Relaxed structures from a DFT study of the step O-H* + Si(nPr)Cl3 → O-SiCl3* + C3H8 on α-cristobalite SiO2(101) with 4.9 single silanols per nm²

They can include metastable forms, forms that only their symmetry keeps from distorting, and reference structures, such as a clean host or a free molecule. Many lattices were held, and may come from another functional. Learned potentials proposed many of the starting structures, and made any amorphous part.

A slab (3 Cl, 15 H, 64 O and 33 Si atoms), relaxed in r2SCAN+rVV10 with the first 40 atoms held:
115
Lattice="12.8567 0 0 -2.0524 12.6918 0 0 0 20" pbc="T T F"
H 7.08 2.814 4.75
H 3.353 5.987 4.75
H -0.375 9.16 4.75
H 8.755 12.333 4.75
H 1.73 0.184 5.224
H 10.859 3.357 5.224
H 7.132 6.53 5.224
H 3.405 9.703 5.224
O 5.86 1.102 6.082
Si 6.589 2.542 6.105
O 2.133 4.275 6.082
Si 2.862 5.715 6.105
O 11.262 7.448 6.082
Si -0.866 8.888 6.105
O 7.535 10.621 6.082
Si 8.264 12.061 6.105
O 9.266 0.518 6.524
O 5.539 3.691 6.524
O 1.812 6.864 6.524
O 10.942 10.037 6.524
Si 2.254 0.294 6.593
O 0 2.816 6.648
Si 11.383 3.467 6.593
O 9.129 5.989 6.648
Si 7.656 6.64 6.593
O 5.402 9.162 6.648
Si 3.929 9.813 6.593
O 1.675 12.335 6.648
O 2.383 1.84 7.04
O 11.512 5.013 7.04
O 7.785 8.186 7.04
O 4.058 11.358 7.04
Si 5.232 0.017 7.095
Si 1.505 3.19 7.095
Si 10.634 6.363 7.095
Si 6.907 9.536 7.095
O 7.806 2.577 7.164
O 4.078 5.75 7.164
O 0.351 8.923 7.164
O 9.48 12.096 7.164
Si 9.107 1.719 7.605
O 10.409 2.677 7.615
Si 5.379 4.893 7.604
O 6.681 5.848 7.615
Si 1.651 8.064 7.603
O 2.951 9.023 7.617
Si 10.775 11.238 7.6
O -0.773 12.187 7.618
O 5.246 0.64 8.588
O 1.523 3.83 8.575
O 10.665 7.012 8.57
O 6.93 10.184 8.57
O 8.931 1.146 9.104
O 5.195 4.325 9.107
O 1.465 7.479 9.099
O 10.533 10.66 9.088
O 0.108 2.142 10.007
Si 0.867 3.574 10.022
O 9.222 5.332 9.973
Si 9.995 6.755 10.01
O 5.47 8.521 9.976
Si 6.26 9.937 10.012
O 1.728 11.711 10.035
Si 4.608 0.418 10.053
O 8.966 7.95 10.348
O 3.61 1.639 10.403
O -0.161 4.772 10.365
O 5.246 11.142 10.356
Si 9.411 1.356 10.639
Si 5.687 4.546 10.637
Si 1.941 7.683 10.634
Si 11.038 10.839 10.613
O -0.348 10.186 10.763
O 10.884 0.741 10.883
O 7.156 3.929 10.878
O 3.417 7.091 10.886
O 9.535 2.924 11.011
O 5.806 6.114 11.007
O 2.042 9.257 11.002
O -1.659 12.396 11.011
Si 12.434 1.096 11.137
O 2.036 3.619 11.138
Si 8.704 4.301 11.12
O 11.156 6.777 11.137
Si 4.962 7.485 11.122
O 7.425 9.943 11.135
Si 1.173 10.607 11.069
O 5.767 0.403 11.177
Si 3.365 2.784 11.526
Si -0.386 5.908 11.501
Si 8.733 9.068 11.499
Si 5.055 12.248 11.533
O 8.353 0.588 11.583
O 4.639 3.776 11.601
O 0.893 6.898 11.584
O 10.012 10.057 11.589
O -0.191 1.759 12.606
O 8.927 4.998 12.578
O 5.173 8.181 12.582
O 1.316 11.26 12.555
H 0.712 1.72 12.95
H 9.828 4.945 12.929
O -0.746 5.213 12.929
H 6.08 8.18 12.921
O 8.377 8.345 12.914
O 2.986 2.139 12.968
H 4.859 10.572 13.007
O 4.874 11.536 12.972
H -0.317 4.379 13.146
H 8.728 7.459 13.062
H 3.603 1.555 13.424
Si 1.297 10.921 14.122
Cl 2.422 9.294 14.523
Cl -0.61 10.606 14.716
Cl 2.051 12.525 15.116

A slab (3 Cl, 15 H, 64 O and 33 Si atoms), relaxed in rev-vdW-DF2 with the first 40 atoms held:
115
Lattice="12.8567 0 0 -2.0524 12.6918 0 0 0 20" pbc="T T F"
H 7.08 2.814 4.75
H 3.353 5.987 4.75
H -0.375 9.16 4.75
H 8.755 12.333 4.75
H 1.73 0.184 5.224
H 10.859 3.357 5.224
H 7.132 6.53 5.224
H 3.405 9.703 5.224
O 5.86 1.102 6.082
Si 6.589 2.542 6.105
O 2.133 4.275 6.082
Si 2.862 5.715 6.105
O 11.262 7.448 6.082
Si -0.866 8.888 6.105
O 7.535 10.621 6.082
Si 8.264 12.061 6.105
O 9.266 0.518 6.524
O 5.539 3.691 6.524
O 1.812 6.864 6.524
O 10.942 10.037 6.524
Si 2.254 0.294 6.593
O 0 2.816 6.648
Si 11.383 3.467 6.593
O 9.129 5.989 6.648
Si 7.656 6.64 6.593
O 5.402 9.162 6.648
Si 3.929 9.813 6.593
O 1.675 12.335 6.648
O 2.383 1.84 7.04
O 11.512 5.013 7.04
O 7.785 8.186 7.04
O 4.058 11.358 7.04
Si 5.232 0.017 7.095
Si 1.505 3.19 7.095
Si 10.634 6.363 7.095
Si 6.907 9.536 7.095
O 7.806 2.577 7.164
O 4.078 5.75 7.164
O 0.351 8.923 7.164
O 9.48 12.096 7.164
Si 9.109 1.714 7.626
O 10.419 2.677 7.647
Si 5.38 4.888 7.626
O 6.691 5.849 7.648
Si 1.652 8.059 7.625
O 2.961 9.023 7.649
Si 10.776 11.233 7.622
O -0.763 12.188 7.65
O 5.249 0.649 8.601
O 1.529 3.841 8.584
O 10.671 7.023 8.58
O 6.935 10.194 8.581
O 8.919 1.13 9.133
O 5.18 4.308 9.136
O 1.45 7.461 9.128
O 10.515 10.646 9.118
O 0.12 2.12 10.021
Si 0.862 3.575 10.037
O 9.228 5.314 9.986
Si 9.99 6.756 10.026
O 5.472 8.504 9.993
Si 6.254 9.939 10.03
Si 4.602 0.418 10.075
O 1.733 11.69 10.051
O 3.576 1.635 10.422
O -0.197 4.767 10.373
O 8.933 7.948 10.355
O 5.216 11.144 10.367
Si 11.048 10.811 10.65
Si 9.426 1.332 10.676
Si 5.7 4.521 10.673
Si 1.95 7.655 10.671
O -0.336 10.123 10.777
O 10.901 0.683 10.906
O 7.171 3.869 10.898
O 3.43 7.03 10.908
O 9.589 2.907 11.059
O 5.856 6.096 11.053
O 2.087 9.235 11.053
Si 1.185 10.582 11.103
O -1.61 12.373 11.065
O 5.757 0.427 11.221
Si 12.454 1.074 11.173
O 2.029 3.651 11.172
Si 8.722 4.28 11.154
O 11.147 6.804 11.174
Si 4.977 7.463 11.157
O 7.417 9.97 11.173
Si -0.404 5.897 11.537
Si 8.716 9.058 11.536
O 8.361 0.575 11.641
Si 3.349 2.782 11.567
O 0.898 6.874 11.643
O 10.02 10.034 11.648
Si 5.042 12.241 11.573
O 4.649 3.759 11.661
O -0.184 1.761 12.649
O 8.928 4.999 12.62
O 5.175 8.175 12.626
O 1.305 11.253 12.597
O 8.334 8.311 12.948
H 0.733 1.73 12.993
O 2.936 2.132 13.014
H 9.842 4.953 12.971
O -0.791 5.177 12.963
H 6.093 8.165 12.97
H 4.868 10.533 13.036
O 4.843 11.508 13.014
H 8.671 7.403 13.074
H -0.389 4.31 13.151
H 3.549 1.538 13.485
Si 1.255 10.906 14.177
Cl 2.362 9.257 14.607
Cl -0.679 10.611 14.743
Cl 2.018 12.521 15.179

A slab (3 Cl, 15 H, 64 O and 33 Si atoms), relaxed in PBEsol with the first 40 atoms held:
115
Lattice="12.8567 0 0 -2.0524 12.6918 0 0 0 20" pbc="T T F"
H 7.08 2.814 4.75
H 3.353 5.987 4.75
H -0.375 9.16 4.75
H 8.755 12.333 4.75
H 1.73 0.184 5.224
H 10.859 3.357 5.224
H 7.132 6.53 5.224
H 3.405 9.703 5.224
O 5.86 1.102 6.082
Si 6.589 2.542 6.105
O 2.133 4.275 6.082
Si 2.862 5.715 6.105
O 11.262 7.448 6.082
Si -0.866 8.888 6.105
O 7.535 10.621 6.082
Si 8.264 12.061 6.105
O 9.266 0.518 6.524
O 5.539 3.691 6.524
O 1.812 6.864 6.524
O 10.942 10.037 6.524
Si 2.254 0.294 6.593
O 0 2.816 6.648
Si 11.383 3.467 6.593
O 9.129 5.989 6.648
Si 7.656 6.64 6.593
O 5.402 9.162 6.648
Si 3.929 9.813 6.593
O 1.675 12.335 6.648
O 2.383 1.84 7.04
O 11.512 5.013 7.04
O 7.785 8.186 7.04
O 4.058 11.358 7.04
Si 5.232 0.017 7.095
Si 1.505 3.19 7.095
Si 10.634 6.363 7.095
Si 6.907 9.536 7.095
O 7.806 2.577 7.164
O 4.078 5.75 7.164
O 0.351 8.923 7.164
O 9.48 12.096 7.164
Si 9.112 1.718 7.622
O 10.417 2.679 7.635
Si 5.381 4.891 7.622
O 6.688 5.85 7.635
Si 1.653 8.062 7.622
O 2.959 9.024 7.637
Si 10.777 11.236 7.618
O -0.764 12.187 7.638
O 5.225 0.613 8.613
O 1.531 3.842 8.576
O 10.675 7.017 8.576
O 6.936 10.179 8.582
O 8.939 1.167 9.141
O 5.199 4.332 9.141
O 1.465 7.493 9.137
O 10.522 10.68 9.124
O 0.132 2.112 10
Si 0.862 3.568 10.021
O 9.199 5.331 9.97
Si 9.984 6.756 10.013
O 5.427 8.53 9.989
Si 6.243 9.94 10.023
Si 4.602 0.407 10.098
O 1.714 11.696 10.133
O -0.207 4.749 10.345
O 8.946 7.961 10.329
O 5.239 11.17 10.345
O 3.6 1.64 10.442
Si 9.41 1.384 10.69
Si 5.674 4.563 10.687
Si 1.914 7.673 10.695
Si 11.008 10.843 10.669
O -0.38 10.172 10.832
O 10.888 0.775 10.963
O 7.146 3.946 10.966
O 3.4 7.091 10.973
O 9.533 2.953 11.089
O 2.028 3.658 11.145
O 5.801 6.135 11.063
O 2.006 9.239 11.121
O -1.674 12.395 11.11
O 5.769 0.42 11.225
Si 12.45 1.125 11.192
Si 8.701 4.34 11.174
O 11.139 6.786 11.158
Si 4.95 7.512 11.177
O 7.397 9.947 11.169
Si 1.138 10.601 11.179
Si -0.424 5.865 11.512
Si 8.7 9.044 11.521
O 8.356 0.598 11.636
Si 3.341 2.796 11.562
O 0.87 6.843 11.63
O 9.977 10.046 11.645
Si 5.059 12.244 11.563
O 4.625 3.786 11.659
O -0.132 1.863 12.631
O 8.968 5.096 12.608
O 5.211 8.235 12.626
O 1.25 11.251 12.676
H 0.81 1.864 12.921
H 9.906 5.053 12.908
O 12.025 5.118 12.915
H 6.151 8.215 12.919
O 8.315 8.26 12.908
O 2.886 2.171 13.003
H -0.504 4.203 13.03
H 8.611 7.328 12.974
H 4.927 10.514 12.991
O 4.883 11.491 12.991
H 3.468 1.564 13.505
Si 1.334 11.049 14.272
Cl 2.47 9.454 14.772
Cl -0.526 10.834 15.044
Cl 4.224 0.05 15.059
